Relaxed structures: P6/mmm FeSn(10-10) on P42/mnm TiO2(101)

1 cell of FeSn(10-10) on 1 of TiO2(101), with [0001] along [010]; the film is strained by +3.2% and +2.4% in the plane and −3.1% along its normal. The learned potential PET-MAD placed the film on the substrate, for up to three pairs of terminations. DFT then relaxed up to 6 Å on each side of the interface, with the rest of the substrate held and the rest of the film rigid, and the same atoms of each slab alone.

The interface (9 Fe, 32 O, 9 Sn and 16 Ti atoms), relaxed in r2SCAN+rVV10:
66
Lattice="4.5875 0 0 0 5.4581 0 0 0 46.08" pbc="T T F"
O 0.961 1.795 7.02
O 1.33 4.523 7.021
Ti 0.228 0.342 7.825
Ti 2.066 3.07 7.825
O 3.197 1.435 8.464
O 3.683 4.165 8.466
O 0.923 0.213 9.497
O 1.37 2.943 9.498
Ti 2.401 1.361 10.177
Ti 4.48 4.089 10.175
O 3.674 2.569 10.966
O 3.206 5.298 10.966
O 1.404 1.347 11.935
O 0.891 4.076 11.936
Ti 0 2.554 12.703
Ti 2.294 5.283 12.703
O 3.689 0.998 13.459
O 3.192 3.727 13.459
O 0.898 2.507 14.432
O 1.396 5.237 14.432
Ti 0 0.952 15.189
Ti 2.294 3.681 15.189
O 3.192 2.125 15.945
O 3.689 4.854 15.945
O 0.898 0.905 16.918
O 1.396 3.634 16.918
Ti 2.294 2.078 17.674
Ti 0 4.807 17.674
O 3.192 0.522 18.431
O 3.689 3.251 18.431
O 1.396 2.032 19.404
O 0.898 4.761 19.404
Ti 2.294 0.476 20.16
Ti 0 3.205 20.16
O 3.695 1.653 20.947
O 3.195 4.384 20.942
O 1.387 0.429 21.907
O 0.921 3.161 21.9
Ti 0.061 1.632 22.637
Ti 2.251 4.325 22.647
O 3.663 0.071 23.396
O 3.238 2.812 23.407
O 0.933 1.536 24.416
O 1.365 4.28 24.406
Ti 4.498 5.344 24.995
Ti 2.417 2.601 25.09
O 3.326 1.223 25.918
O 3.578 4.005 25.914
Sn 0.938 2.667 27.661
Fe 3.251 1.183 27.883
Fe 3.241 4.111 27.866
Sn 0.96 5.388 28.708
Sn 3.182 2.658 30.141
Fe 3.26 5.387 30.196
Sn 0.95 5.385 31.725
Fe 3.238 1.293 32.405
Fe 3.238 4.022 32.405
Sn 0.944 2.657 33.145
Fe 3.238 2.657 34.626
Sn 3.238 5.386 34.626
Sn 0.944 2.657 36.106
Fe 3.238 1.293 36.846
Fe 3.238 4.022 36.846
Sn 0.944 5.386 37.586
Sn 3.238 2.657 39.066
Fe 3.238 5.386 39.066

The strained slab of P6/mmm FeSn(10-10) alone (9 Fe and 9 Sn atoms), relaxed in r2SCAN+rVV10:
18
Lattice="4.5875 0 0 0 5.4581 0 0 0 25.6" pbc="T T F"
Sn 0.717 2.644 6.814
Fe 3.011 1.256 7.626
Fe 3.011 4.032 7.625
Sn 0.717 5.373 8.11
Sn 3.011 2.644 9.82
Fe 3.011 5.373 9.792
Sn 0.717 5.373 11.287
Fe 3.011 1.279 12.06
Fe 3.011 4.008 12.06
Sn 0.717 2.644 12.8
Fe 3.011 2.644 14.28
Sn 3.011 5.373 14.28
Sn 0.717 2.644 15.761
Fe 3.011 1.279 16.501
Fe 3.011 4.008 16.501
Sn 0.717 5.373 17.241
Sn 3.011 2.644 18.721
Fe 3.011 5.373 18.721

The strained slab of P6/mmm FeSn(10-10) alone (9 Fe and 9 Sn atoms), relaxed in r2SCAN+rVV10:
18
Lattice="4.5875 0 0 0 5.4581 0 0 0 25.6" pbc="T T F"
Sn 0.024 1.204 6.73
Fe 0.023 3.933 7.033
Sn 2.317 3.932 8.221
Fe 0.023 2.561 9.058
Fe 0.024 5.305 9.059
Sn 2.317 1.204 9.739
Fe 0.023 1.204 11.294
Sn 0.023 3.933 11.285
Sn 2.317 1.204 12.8
Fe 0.023 2.569 13.54
Fe 0.023 5.298 13.54
Sn 2.317 3.933 14.28
Sn 0.023 1.204 15.761
Fe 0.023 3.933 15.761
Sn 2.317 3.933 17.241
Fe 0.023 2.569 17.981
Fe 0.023 5.298 17.981
Sn 2.317 1.204 18.721
